Relaxed structures from a DFT study of the gas-phase protolysis Rh(cod)Cp + HCOOH → Rh(HCOO)(cod) + CpH; cod: 1,5-cyclooctadiene

They can include metastable forms and fragments. Learned potentials proposed many of the starting structures.

The reactants' complex (14 C, 19 H, 2 O and 1 Rh atoms, singlet), relaxed in ωB97X-D3(BJ):
36
pbc="F F F"
Rh 0.23 -0.448 0.638
C -1.12 1.104 0.186
H -0.939 1.935 0.876
C -1.827 -0.019 0.687
H -2.134 0.018 1.738
C -2.671 -0.921 -0.21
H -3.052 -0.336 -1.062
H -3.562 -1.258 0.342
C -1.869 -2.136 -0.695
H -2.263 -2.523 -1.654
H -1.979 -2.953 0.036
C -0.386 -1.832 -0.809
H 0.256 -2.719 -0.75
C 0.164 -0.7 -1.464
H 1.182 -0.819 -1.853
C -0.693 0.334 -2.197
H -1.57 -0.17 -2.633
H -0.121 0.729 -3.05
C -1.124 1.493 -1.283
H -2.122 1.875 -1.57
H -0.436 2.342 -1.407
C 1.792 0.582 1.938
H 2.007 1.648 1.881
C 0.758 -0.024 2.733
H 0.087 0.512 3.404
C 0.827 -1.443 2.575
H 0.208 -2.182 3.082
C 1.821 -1.701 1.593
H 2.111 -2.682 1.217
C 2.438 -0.454 1.223
H 3.262 -0.337 0.519
O 1.668 3.492 0.107
C 2.274 3.017 -0.818
H 2.971 3.59 -1.463
O 2.216 1.746 -1.22
H 1.599 1.24 -0.637
